Relaxed structures from a DFT study of these cases:
- a 2-atom Ti cluster on bare cubic TaN(100), distorted
- a single Ti adatom on bare cubic TaN(100), distorted
- a 3-atom Ti cluster on bare cubic TaN(100), distorted
- a 4-atom Ti cluster on bare cubic TaN(100), distorted
- a 5-atom Ti cluster on bare cubic TaN(100), distorted
- a 6-atom Ti cluster on bare cubic TaN(100), distorted

They can include metastable forms and reference structures, such as a clean host or a free molecule. Learned potentials proposed many of the starting structures, and made any amorphous part.

A slab (N48Ta48Ti), relaxed in PBEsol with the first 32 atoms held:
97
Lattice="12.4087 0 0 0 12.4087 0 0 0 23.4" pbc="T T F"
N 0 0 2
N 3.102 0 2
N 6.204 0 2
N 9.307 0 2
Ta 1.551 1.551 2
Ta 4.653 1.551 2
Ta 7.755 1.551 2
Ta 10.858 1.551 2
N 0 3.102 2
N 3.102 3.102 2
N 6.204 3.102 2
N 9.307 3.102 2
Ta 1.551 4.653 2
Ta 4.653 4.653 2
Ta 7.755 4.653 2
Ta 10.858 4.653 2
N 0 6.204 2
N 3.102 6.204 2
N 6.204 6.204 2
N 9.307 6.204 2
Ta 1.551 7.755 2
Ta 4.653 7.755 2
Ta 7.755 7.755 2
Ta 10.858 7.755 2
N 0 9.306 2
N 3.102 9.306 2
N 6.204 9.306 2
N 9.307 9.306 2
Ta 1.551 10.858 2
Ta 4.653 10.858 2
Ta 7.755 10.858 2
Ta 10.858 10.858 2
Ta 0.165 0 4.143
N 4.667 1.386 4.129
N 10.878 1.377 4.119
N 1.543 1.721 4.113
N 7.755 1.71 4.109
N 1.539 4.489 4.108
N 7.753 4.483 4.111
N 4.675 4.826 4.122
N 10.874 4.83 4.119
Ta 0.161 6.204 4.149
Ta 6.366 6.204 4.142
N 4.675 7.582 4.122
N 10.874 7.578 4.119
N 1.539 7.919 4.108
N 7.753 7.926 4.111
N 1.544 10.687 4.112
N 7.755 10.698 4.109
N 4.667 11.023 4.129
N 10.877 11.031 4.119
Ta 2.99 0 4.183
Ta 6.358 0 4.153
Ta 9.173 0 4.185
Ta 3.216 3.11 4.197
Ta 6.071 3.088 4.162
Ta 9.424 3.098 4.199
Ta 12.268 3.106 4.157
Ta 2.983 6.204 4.177
Ta 9.185 6.204 4.178
Ta 3.216 9.298 4.197
Ta 6.071 9.32 4.162
Ta 9.424 9.31 4.198
Ta 12.267 9.302 4.157
N 6.195 0 6.244
Ta 1.605 1.581 6.204
Ta 10.8 1.608 6.209
Ta 1.61 4.629 6.2
Ta 4.589 4.588 6.213
Ta 10.798 4.6 6.206
Ta 7.814 4.651 6.202
Ta 1.611 7.779 6.199
Ta 4.589 7.82 6.213
Ta 7.815 7.758 6.202
Ta 10.798 7.809 6.206
Ta 1.605 10.827 6.203
Ta 10.8 10.8 6.209
Ta 7.871 1.623 6.284
Ta 4.532 1.667 6.278
Ta 4.532 10.742 6.278
Ta 7.871 10.785 6.284
N 0.017 0 6.375
N 6.206 3.137 6.427
N 0.012 6.204 6.379
N 6.214 6.204 6.381
N 6.206 9.271 6.427
N 3.089 0 6.494
N 9.371 0 6.497
N 12.403 3.109 6.465
N 3.118 6.204 6.527
N 9.335 6.204 6.547
N 12.403 9.3 6.465
N 3.058 3.126 6.7
N 9.308 3.128 6.675
N 3.058 9.283 6.699
N 9.309 9.281 6.676
Ti 6.239 0 8.083

A slab (N48Ta48Ti), relaxed in PBEsol with the first 32 atoms held:
97
Lattice="12.4087 0 0 0 12.4087 0 0 0 23.4" pbc="T T F"
N 0 0 2
N 3.102 0 2
N 6.204 0 2
N 9.307 0 2
Ta 1.551 1.551 2
Ta 4.653 1.551 2
Ta 7.755 1.551 2
Ta 10.858 1.551 2
N 0 3.102 2
N 3.102 3.102 2
N 6.204 3.102 2
N 9.307 3.102 2
Ta 1.551 4.653 2
Ta 4.653 4.653 2
Ta 7.755 4.653 2
Ta 10.858 4.653 2
N 0 6.204 2
N 3.102 6.204 2
N 6.204 6.204 2
N 9.307 6.204 2
Ta 1.551 7.755 2
Ta 4.653 7.755 2
Ta 7.755 7.755 2
Ta 10.858 7.755 2
N 0 9.306 2
N 3.102 9.306 2
N 6.204 9.306 2
N 9.307 9.306 2
Ta 1.551 10.858 2
Ta 4.653 10.858 2
Ta 7.755 10.858 2
Ta 10.858 10.858 2
Ta 2.958 0.014 4.146
N 4.653 1.387 4.109
N 10.845 1.375 4.113
N 1.564 1.717 4.131
N 7.775 1.727 4.117
Ta 9.476 3.102 4.136
N 1.564 4.487 4.131
N 7.775 4.477 4.117
N 4.653 4.817 4.109
N 10.845 4.828 4.113
Ta 2.959 6.189 4.146
Ta 9.148 6.208 4.143
N 4.65 7.581 4.113
N 10.841 7.585 4.111
N 1.573 7.928 4.125
N 7.776 7.935 4.119
Ta 3.265 9.306 4.134
Ta 9.474 9.306 4.145
N 1.573 10.684 4.125
N 7.776 10.677 4.119
N 4.65 11.031 4.113
N 10.841 11.027 4.111
Ta 9.148 12.404 4.143
Ta 6.327 0.006 4.202
Ta 3.258 3.102 4.155
Ta 6.07 3.102 4.209
Ta 12.299 3.102 4.199
Ta 0.114 6.21 4.205
Ta 6.327 6.198 4.202
Ta 6.089 9.306 4.202
Ta 12.293 9.306 4.194
Ta 0.114 12.402 4.205
Ta 7.694 1.502 6.205
Ta 10.922 1.545 6.201
N 3.072 3.102 6.244
Ta 7.694 4.702 6.205
Ta 10.922 4.659 6.201
Ta 1.473 7.7 6.213
Ta 7.681 7.727 6.202
Ta 4.714 7.789 6.201
Ta 10.925 7.752 6.198
Ta 4.714 10.824 6.201
Ta 1.473 10.912 6.213
Ta 7.681 10.886 6.202
Ta 10.925 10.861 6.198
Ta 1.427 1.432 6.275
Ta 4.77 1.528 6.291
Ta 4.77 4.676 6.291
Ta 1.428 4.772 6.275
N 9.333 3.102 6.381
N 3.105 6.24 6.387
N 9.294 6.213 6.426
N 3.109 9.306 6.391
N 9.322 9.306 6.388
N 3.105 12.372 6.387
N 9.294 12.4 6.426
N 0.004 3.102 6.519
N 6.292 3.102 6.535
N 6.192 6.223 6.628
N 0.018 9.306 6.566
N 6.236 9.306 6.604
N 6.192 12.389 6.628
N 12.355 6.229 6.678
N 12.354 12.383 6.678
Ti 3.163 3.102 8.088

A slab (N48Ta48Ti), relaxed in PBEsol with the first 32 atoms held:
97
Lattice="12.4087 0 0 0 12.4087 0 0 0 23.4" pbc="T T F"
N 0 0 2
N 3.102 0 2
N 6.204 0 2
N 9.307 0 2
Ta 1.551 1.551 2
Ta 4.653 1.551 2
Ta 7.755 1.551 2
Ta 10.858 1.551 2
N 0 3.102 2
N 3.102 3.102 2
N 6.204 3.102 2
N 9.307 3.102 2
Ta 1.551 4.653 2
Ta 4.653 4.653 2
Ta 7.755 4.653 2
Ta 10.858 4.653 2
N 0 6.204 2
N 3.102 6.204 2
N 6.204 6.204 2
N 9.307 6.204 2
Ta 1.551 7.755 2
Ta 4.653 7.755 2
Ta 7.755 7.755 2
Ta 10.858 7.755 2
N 0 9.306 2
N 3.102 9.306 2
N 6.204 9.306 2
N 9.307 9.306 2
Ta 1.551 10.858 2
Ta 4.653 10.858 2
Ta 7.755 10.858 2
Ta 10.858 10.858 2
Ta 9.12 0.014 4.143
N 4.62 1.387 4.118
N 10.828 1.379 4.12
N 1.571 1.735 4.119
N 7.75 1.724 4.125
Ta 9.454 3.109 4.135
N 1.559 4.477 4.12
N 7.76 4.468 4.104
N 4.649 4.838 4.105
N 10.85 4.83 4.12
Ta 2.954 6.197 4.135
N 4.659 7.583 4.125
N 10.838 7.571 4.118
N 1.58 7.927 4.12
N 7.788 7.919 4.118
Ta 3.289 9.293 4.143
N 1.572 10.679 4.112
N 7.797 10.703 4.061
N 4.612 11.012 4.061
N 10.837 11.036 4.112
Ta 0.109 0.004 4.2
Ta 2.945 0.008 4.151
Ta 3.262 3.119 4.151
Ta 6.076 3.102 4.209
Ta 12.284 3.102 4.196
Ta 0.125 6.204 4.196
Ta 6.332 6.204 4.209
Ta 9.147 6.188 4.151
Ta 6.129 9.346 4.19
Ta 9.464 9.298 4.151
Ta 12.3 9.303 4.2
Ta 6.279 12.369 4.189
Ta 1.48 1.511 6.204
Ta 4.779 1.493 6.23
Ta 7.631 1.466 6.237
Ta 10.95 1.592 6.202
Ta 4.715 4.598 6.196
Ta 10.946 4.612 6.204
Ta 1.463 4.694 6.204
Ta 7.694 4.708 6.196
Ta 1.459 7.715 6.202
Ta 4.778 7.841 6.237
Ta 7.63 7.814 6.229
Ta 10.929 7.797 6.204
Ta 10.946 10.831 6.202
Ta 1.463 10.884 6.202
Ta 4.615 10.861 6.282
Ta 7.794 10.855 6.281
N 3.075 0.003 6.418
N 3.126 3.084 6.375
N 9.311 3.089 6.367
N 3.097 6.217 6.367
N 9.283 6.223 6.375
N 3.083 9.308 6.368
N 9.333 9.303 6.418
N 9.326 12.407 6.368
N 12.375 0 6.617
N 0.044 3.103 6.617
N 6.238 3.103 6.582
N 6.171 6.204 6.582
N 12.365 6.204 6.615
N 0.034 9.307 6.618
N 6.249 0.013 7.097
N 6.16 9.294 7.096
Ti 6.205 10.858 8.3

A slab (N48Ta48Ti, net moment 0.5 μB), relaxed in r2SCAN+rVV10 with the first 32 atoms held:
97
Lattice="12.4087 0 0 0 12.4087 0 0 0 23.4" pbc="T T F"
N 0 0 2
N 3.102 0 2
N 6.204 0 2
N 9.307 0 2
Ta 1.551 1.551 2
Ta 4.653 1.551 2
Ta 7.755 1.551 2
Ta 10.858 1.551 2
N 0 3.102 2
N 3.102 3.102 2
N 6.204 3.102 2
N 9.307 3.102 2
Ta 1.551 4.653 2
Ta 4.653 4.653 2
Ta 7.755 4.653 2
Ta 10.858 4.653 2
N 0 6.204 2
N 3.102 6.204 2
N 6.204 6.204 2
N 9.307 6.204 2
Ta 1.551 7.755 2
Ta 4.653 7.755 2
Ta 7.755 7.755 2
Ta 10.858 7.755 2
N 0 9.306 2
N 3.102 9.306 2
N 6.204 9.306 2
N 9.307 9.306 2
Ta 1.551 10.858 2
Ta 4.653 10.858 2
Ta 7.755 10.858 2
Ta 10.858 10.858 2
Ta 2.922 0.028 4.124
Ta 9.119 0.007 4.117
N 4.626 1.392 4.107
N 10.83 1.375 4.131
N 1.563 1.747 4.147
N 7.776 1.753 4.128
Ta 9.493 3.112 4.141
N 4.631 4.84 4.109
N 10.828 4.855 4.105
Ta 2.924 6.199 4.123
Ta 9.115 6.217 4.117
N 4.627 7.578 4.127
N 10.82 7.586 4.133
N 1.586 7.956 4.135
N 7.778 7.961 4.134
Ta 3.29 9.318 4.134
Ta 9.49 9.318 4.143
N 10.823 11.049 4.108
N 4.628 11.057 4.108
Ta 0.106 0.001 4.233
Ta 6.313 0.011 4.23
Ta 3.275 3.117 4.173
Ta 6.056 3.114 4.226
Ta 12.288 3.113 4.22
N 1.562 4.484 4.169
N 7.775 4.473 4.154
Ta 0.105 6.224 4.234
Ta 6.31 6.204 4.229
Ta 6.077 9.314 4.233
Ta 12.289 9.315 4.223
N 1.581 10.684 4.161
N 7.775 10.678 4.162
Ta 7.649 1.463 6.222
Ta 10.929 1.534 6.217
Ta 7.652 4.732 6.235
Ta 10.927 4.653 6.199
Ta 1.441 7.669 6.227
Ta 7.642 7.676 6.222
Ta 4.724 7.781 6.216
Ta 10.938 7.752 6.217
Ta 4.733 10.844 6.205
Ta 1.451 10.931 6.244
Ta 7.652 10.929 6.241
Ta 10.946 10.853 6.202
Ta 1.394 1.411 6.299
Ta 4.789 1.479 6.297
N 3.084 3.099 6.268
Ta 4.782 4.708 6.297
Ta 1.396 4.78 6.306
N 9.326 3.102 6.358
N 3.092 6.242 6.37
N 9.285 6.215 6.4
N 3.123 9.312 6.37
N 9.325 9.31 6.357
N 3.094 12.374 6.368
N 9.289 12.403 6.401
N 0.011 3.099 6.562
N 6.284 3.099 6.553
N 0.038 9.304 6.608
N 6.256 9.309 6.629
N 6.163 6.234 6.761
N 12.323 6.226 6.767
N 6.176 12.378 6.782
N 12.329 12.381 6.78
Ti 3.125 3.096 8.12

A slab (N48Ta48Ti), relaxed in RPBE with the first 32 atoms held:
97
Lattice="12.4087 0 0 0 12.4087 0 0 0 23.4" pbc="T T F"
N 0 0 2
N 3.102 0 2
N 6.204 0 2
N 9.307 0 2
Ta 1.551 1.551 2
Ta 4.653 1.551 2
Ta 7.755 1.551 2
Ta 10.858 1.551 2
N 0 3.102 2
N 3.102 3.102 2
N 6.204 3.102 2
N 9.307 3.102 2
Ta 1.551 4.653 2
Ta 4.653 4.653 2
Ta 7.755 4.653 2
Ta 10.858 4.653 2
N 0 6.204 2
N 3.102 6.204 2
N 6.204 6.204 2
N 9.307 6.204 2
Ta 1.551 7.755 2
Ta 4.653 7.755 2
Ta 7.755 7.755 2
Ta 10.858 7.755 2
N 0 9.306 2
N 3.102 9.306 2
N 6.204 9.306 2
N 9.307 9.306 2
Ta 1.551 10.858 2
Ta 4.653 10.858 2
Ta 7.755 10.858 2
Ta 10.858 10.858 2
N 4.648 1.403 4.141
N 4.648 4.8 4.141
Ta 2.971 0.02 4.203
N 10.839 1.389 4.152
N 1.562 1.71 4.189
N 7.77 1.722 4.175
Ta 3.25 3.102 4.221
Ta 9.469 3.102 4.188
Ta 12.301 3.102 4.247
N 1.562 4.494 4.189
N 7.771 4.482 4.176
N 10.839 4.815 4.152
Ta 2.971 6.184 4.202
Ta 9.154 6.207 4.193
N 4.642 7.593 4.154
N 10.834 7.598 4.154
N 1.579 7.917 4.187
N 7.779 7.931 4.183
Ta 3.263 9.306 4.185
Ta 9.472 9.306 4.194
Ta 12.301 9.306 4.25
N 1.579 10.696 4.188
N 7.779 10.682 4.183
N 4.642 11.02 4.154
N 10.834 11.015 4.154
Ta 9.154 12.406 4.194
Ta 6.304 0.002 4.262
Ta 6.074 3.102 4.273
Ta 0.09 6.21 4.272
Ta 6.304 6.202 4.262
Ta 6.099 9.306 4.266
Ta 0.091 12.403 4.272
Ta 7.67 1.475 6.317
Ta 10.934 1.491 6.301
N 3.083 3.102 6.343
Ta 7.669 4.729 6.317
Ta 10.934 4.713 6.301
Ta 1.458 7.677 6.33
Ta 4.73 7.747 6.304
Ta 7.664 7.691 6.32
Ta 10.947 7.706 6.303
Ta 1.458 10.936 6.33
Ta 4.731 10.866 6.304
Ta 7.665 10.921 6.32
Ta 10.947 10.907 6.303
Ta 1.41 1.418 6.398
Ta 4.772 1.456 6.4
N 9.326 3.102 6.425
Ta 4.772 4.748 6.4
Ta 1.41 4.786 6.398
N 9.327 9.306 6.43
N 3.098 6.243 6.517
N 9.293 6.214 6.549
N 3.116 9.306 6.45
N 3.098 12.37 6.516
N 9.293 12.399 6.549
N 6.268 3.102 6.636
N 12.395 3.102 6.618
N 0.017 9.306 6.673
N 6.238 9.306 6.722
N 6.201 6.231 6.936
N 6.201 12.382 6.935
N 12.368 6.227 6.991
N 12.368 12.386 6.99
Ti 3.175 3.102 8.212

A slab (N48Ta48Ti2, net moment 1.1 μB), relaxed in PBEsol with the first 32 atoms held:
98
Lattice="12.4087 0 0 0 12.4087 0 0 0 23.4" pbc="T T F"
N 0 0 2
N 3.102 0 2
N 6.204 0 2
N 9.307 0 2
Ta 1.551 1.551 2
Ta 4.653 1.551 2
Ta 7.755 1.551 2
Ta 10.858 1.551 2
N 0 3.102 2
N 3.102 3.102 2
N 6.204 3.102 2
N 9.307 3.102 2
Ta 1.551 4.653 2
Ta 4.653 4.653 2
Ta 7.755 4.653 2
Ta 10.858 4.653 2
N 0 6.204 2
N 3.102 6.204 2
N 6.204 6.204 2
N 9.307 6.204 2
Ta 1.551 7.755 2
Ta 4.653 7.755 2
Ta 7.755 7.755 2
Ta 10.858 7.755 2
N 0 9.306 2
N 3.102 9.306 2
N 6.204 9.306 2
N 9.307 9.306 2
Ta 1.551 10.858 2
Ta 4.653 10.858 2
Ta 7.755 10.858 2
Ta 10.858 10.858 2
N 4.675 1.384 4.114
N 10.866 1.385 4.128
N 1.534 1.717 4.127
N 7.737 1.731 4.115
Ta 12.266 3.098 4.144
N 1.545 4.481 4.123
N 7.745 4.481 4.113
N 4.663 4.824 4.113
N 10.863 4.825 4.123
Ta 0.142 6.209 4.144
N 4.672 7.575 4.116
N 10.874 7.589 4.127
N 1.543 7.921 4.128
N 7.732 7.922 4.113
Ta 6.043 9.301 4.149
N 1.562 10.699 4.118
N 7.747 10.68 4.103
N 4.661 11.034 4.103
N 10.846 11.015 4.118
Ta 2.974 0.016 4.188
Ta 6.364 0.005 4.151
Ta 9.183 0.003 4.181
Ta 3.219 3.095 4.192
Ta 6.045 3.112 4.152
Ta 9.421 3.103 4.2
Ta 2.989 6.203 4.2
Ta 6.362 6.194 4.153
Ta 9.19 6.212 4.193
Ta 3.226 9.303 4.18
Ta 9.434 9.29 4.186
Ta 12.271 9.32 4.163
Ta 0.137 12.395 4.163
Ta 4.628 1.565 6.201
Ta 7.807 1.573 6.205
Ta 7.812 4.647 6.205
Ta 10.788 4.606 6.212
Ta 1.621 4.703 6.212
Ta 4.595 4.665 6.205
Ta 4.599 7.727 6.205
Ta 7.782 7.736 6.201
Ta 4.646 10.852 6.19
Ta 7.762 10.869 6.19
N 12.368 0.003 6.278
Ta 1.67 1.508 6.276
Ta 10.744 1.671 6.26
Ta 1.664 7.634 6.26
Ta 10.738 7.794 6.276
N 0.041 9.303 6.278
Ta 10.68 10.781 6.315
Ta 1.728 10.934 6.315
N 6.229 0.022 6.446
N 0.006 3.119 6.384
N 6.194 3.119 6.437
N 6.215 6.188 6.443
N 12.402 6.188 6.386
N 6.178 9.284 6.437
N 9.279 0.008 6.499
N 3.131 9.298 6.494
N 3.229 0.02 6.568
N 3.098 3.102 6.573
N 9.311 6.204 6.58
N 9.177 9.286 6.56
N 9.258 3.129 6.678
N 3.148 6.177 6.688
Ti 0.065 9.58 8.168
Ti 12.339 12.135 8.168

A slab (N48Ta48Ti2, net moment 0.8 μB), relaxed in PBEsol with the first 32 atoms held:
98
Lattice="12.4087 0 0 0 12.4087 0 0 0 23.4" pbc="T T F"
N 0 0 2
N 3.102 0 2
N 6.204 0 2
N 9.307 0 2
Ta 1.551 1.551 2
Ta 4.653 1.551 2
Ta 7.755 1.551 2
Ta 10.858 1.551 2
N 0 3.102 2
N 3.102 3.102 2
N 6.204 3.102 2
N 9.307 3.102 2
Ta 1.551 4.653 2
Ta 4.653 4.653 2
Ta 7.755 4.653 2
Ta 10.858 4.653 2
N 0 6.204 2
N 3.102 6.204 2
N 6.204 6.204 2
N 9.307 6.204 2
Ta 1.551 7.755 2
Ta 4.653 7.755 2
Ta 7.755 7.755 2
Ta 10.858 7.755 2
N 0 9.306 2
N 3.102 9.306 2
N 6.204 9.306 2
N 9.307 9.306 2
Ta 1.551 10.858 2
Ta 4.653 10.858 2
Ta 7.755 10.858 2
Ta 10.858 10.858 2
N 4.648 1.37 4.101
N 10.866 1.392 4.114
N 1.556 1.731 4.101
N 7.747 1.71 4.114
Ta 3.263 3.105 4.149
N 1.582 4.489 4.121
N 7.764 4.483 4.124
N 4.634 4.832 4.115
N 10.831 4.822 4.128
Ta 2.944 6.219 4.143
Ta 9.153 6.204 4.137
N 4.654 7.584 4.117
N 10.856 7.579 4.124
N 1.551 7.926 4.117
N 7.757 7.931 4.124
Ta 3.26 9.292 4.143
Ta 9.46 9.306 4.138
N 1.57 10.678 4.115
N 7.782 10.688 4.128
N 4.623 11.021 4.121
N 10.848 11.027 4.124
Ta 2.942 12.405 4.149
Ta 0.122 0.001 4.187
Ta 9.158 0.014 4.161
Ta 6.082 3.1 4.187
Ta 9.455 3.087 4.161
Ta 12.278 3.121 4.189
Ta 0.112 6.191 4.207
Ta 6.324 6.204 4.209
Ta 6.092 9.319 4.207
Ta 12.289 9.306 4.209
Ta 6.335 12.389 4.189
Ta 1.554 1.53 6.187
Ta 4.65 1.572 6.187
Ta 1.516 4.684 6.206
Ta 4.711 4.656 6.202
Ta 1.487 7.744 6.205
Ta 7.688 7.72 6.212
Ta 4.717 7.766 6.205
Ta 10.925 7.79 6.212
Ta 4.688 10.826 6.205
Ta 1.493 10.854 6.202
Ta 7.57 1.48 6.31
Ta 11.043 1.623 6.31
N 9.273 3.105 6.274
Ta 10.981 4.632 6.271
Ta 7.654 4.775 6.254
Ta 10.959 10.736 6.254
Ta 7.632 10.878 6.271
N 9.34 12.406 6.274
N 3.123 3.131 6.441
N 3.095 6.221 6.428
N 9.31 6.221 6.385
N 3.109 9.29 6.427
N 9.303 9.289 6.385
N 3.081 12.38 6.441
N 0.129 3.124 6.545
N 6.182 3.11 6.504
N 0.022 12.401 6.504
N 6.075 12.387 6.544
N 6.156 6.23 6.649
N 12.402 6.208 6.608
N 0.049 9.28 6.649
N 6.211 9.303 6.608
Ti 9.395 0.299 8.161
Ti 9.218 2.805 8.16

A slab (N48Ta48Ti2, net moment 0.6 μB), relaxed in PBEsol with the first 32 atoms held:
98
Lattice="12.4087 0 0 0 12.4087 0 0 0 23.4" pbc="T T F"
N 0 0 2
N 3.102 0 2
N 6.204 0 2
N 9.307 0 2
Ta 1.551 1.551 2
Ta 4.653 1.551 2
Ta 7.755 1.551 2
Ta 10.858 1.551 2
N 0 3.102 2
N 3.102 3.102 2
N 6.204 3.102 2
N 9.307 3.102 2
Ta 1.551 4.653 2
Ta 4.653 4.653 2
Ta 7.755 4.653 2
Ta 10.858 4.653 2
N 0 6.204 2
N 3.102 6.204 2
N 6.204 6.204 2
N 9.307 6.204 2
Ta 1.551 7.755 2
Ta 4.653 7.755 2
Ta 7.755 7.755 2
Ta 10.858 7.755 2
N 0 9.306 2
N 3.102 9.306 2
N 6.204 9.306 2
N 9.307 9.306 2
Ta 1.551 10.858 2
Ta 4.653 10.858 2
Ta 7.755 10.858 2
Ta 10.858 10.858 2
Ta 2.949 0.001 4.13
Ta 9.141 -0.001 4.146
N 4.639 1.382 4.125
N 10.836 1.374 4.125
N 1.561 1.722 4.107
N 7.766 1.721 4.112
Ta 3.247 3.12 4.142
N 1.553 4.49 4.109
N 7.767 4.483 4.118
N 4.65 4.823 4.128
N 10.849 4.824 4.107
Ta 9.149 6.204 4.149
N 4.65 7.585 4.128
N 10.849 7.585 4.106
N 1.555 7.918 4.107
N 7.765 7.926 4.119
Ta 3.248 9.289 4.141
N 1.56 10.688 4.107
N 7.766 10.687 4.112
N 4.638 11.028 4.125
N 10.837 11.033 4.125
Ta 0.119 0.001 4.189
Ta 6.327 -0.001 4.182
Ta 6.089 3.101 4.205
Ta 9.454 3.099 4.173
Ta 12.284 3.11 4.197
Ta 0.148 6.205 4.17
Ta 2.948 6.204 4.162
Ta 6.33 6.205 4.186
Ta 6.088 9.308 4.204
Ta 9.454 9.308 4.173
Ta 12.284 9.296 4.197
Ta 1.485 1.491 6.193
Ta 4.727 1.608 6.213
Ta 7.697 1.572 6.204
Ta 10.894 1.57 6.213
Ta 10.856 4.531 6.25
Ta 7.696 4.627 6.209
Ta 7.698 7.782 6.209
Ta 10.85 7.876 6.25
Ta 4.727 10.8 6.213
Ta 7.698 10.836 6.204
Ta 10.893 10.837 6.212
Ta 1.485 10.917 6.193
Ta 1.491 4.51 6.323
Ta 4.775 4.542 6.261
N 3.111 6.202 6.28
N 12.365 6.205 6.295
Ta 1.496 7.897 6.322
Ta 4.773 7.866 6.261
N 3.111 0 6.394
N 9.278 0 6.416
N 3.111 3.044 6.401
N 9.29 6.203 6.371
N 3.111 9.367 6.401
N 6.192 0 6.539
N 9.296 3.079 6.502
N 6.2 6.205 6.503
N 9.295 9.329 6.506
N 12.361 -0.001 6.586
N 12.407 3.012 6.566
N -0.001 9.393 6.562
N 6.245 3.08 6.701
N 6.244 9.328 6.702
Ti 0.246 6.207 8.182
Ti 2.795 6.205 8.153

A slab (N48Ta48Ti2), relaxed in PBEsol with the first 32 atoms held:
98
Lattice="12.4087 0 0 0 12.4087 0 0 0 23.4" pbc="T T F"
N 0 0 2
N 3.102 0 2
N 6.204 0 2
N 9.307 0 2
Ta 1.551 1.551 2
Ta 4.653 1.551 2
Ta 7.755 1.551 2
Ta 10.858 1.551 2
N 0 3.102 2
N 3.102 3.102 2
N 6.204 3.102 2
N 9.307 3.102 2
Ta 1.551 4.653 2
Ta 4.653 4.653 2
Ta 7.755 4.653 2
Ta 10.858 4.653 2
N 0 6.204 2
N 3.102 6.204 2
N 6.204 6.204 2
N 9.307 6.204 2
Ta 1.551 7.755 2
Ta 4.653 7.755 2
Ta 7.755 7.755 2
Ta 10.858 7.755 2
N 0 9.306 2
N 3.102 9.306 2
N 6.204 9.306 2
N 9.307 9.306 2
Ta 1.551 10.858 2
Ta 4.653 10.858 2
Ta 7.755 10.858 2
Ta 10.858 10.858 2
Ta 2.931 0.009 4.12
N 4.641 1.366 4.09
N 10.82 1.395 4.12
N 1.546 1.706 4.136
N 7.783 1.723 4.093
Ta 3.207 3.074 4.131
Ta 9.452 3.136 4.139
N 1.555 4.469 4.118
N 4.651 4.807 4.076
N 10.892 4.822 4.104
Ta 9.162 6.147 4.116
N 10.876 7.548 4.102
N 4.642 7.646 4.127
N 1.572 7.925 4.11
N 7.774 7.871 4.066
Ta 3.228 9.337 4.111
Ta 9.473 9.286 4.137
N 1.519 10.708 4.115
N 4.644 11.037 4.096
N 10.829 11.027 4.104
Ta 0.091 0.017 4.205
Ta 9.134 -0.001 4.165
Ta 6.117 3.119 4.187
Ta 12.283 3.088 4.194
N 7.733 4.503 4.171
Ta 0.149 6.194 4.21
Ta 2.978 6.2 4.176
Ta 6.178 9.316 4.187
Ta 12.277 9.294 4.187
N 7.835 10.705 4.167
Ta 6.352 12.374 4.189
Ta 6.305 6.218 4.304
Ta 4.573 4.412 6.145
Ta 1.433 1.521 6.225
Ta 7.725 1.483 6.182
Ta 4.681 1.563 6.169
Ta 10.929 1.556 6.207
Ta 1.507 4.635 6.211
Ta 10.961 4.584 6.193
Ta 1.571 7.691 6.206
Ta 10.982 7.757 6.184
Ta 1.403 10.902 6.198
Ta 10.878 10.851 6.184
Ta 4.597 10.953 6.237
N 9.483 6.114 6.312
Ta 7.924 7.619 6.262
Ta 4.773 8.202 6.306
N 3.022 0.032 6.421
N 9.31 3.114 6.376
Ta 7.633 4.765 6.431
N 3.186 6.217 6.43
N 9.351 9.305 6.357
N 2.976 9.392 6.367
Ta 7.413 10.548 6.405
N 9.28 12.377 6.367
N 6.214 0.003 6.499
N 3.016 2.986 6.462
N 6.236 3.053 6.519
N 0.036 6.19 6.591
N 0.023 9.293 6.559
N 12.34 0.002 6.652
N 0.019 3.083 6.671
N 5.679 9.805 7.509
Ti 5.358 6.176 7.839
N 7.244 6.312 7.802
Ti 6.589 8.336 8.346
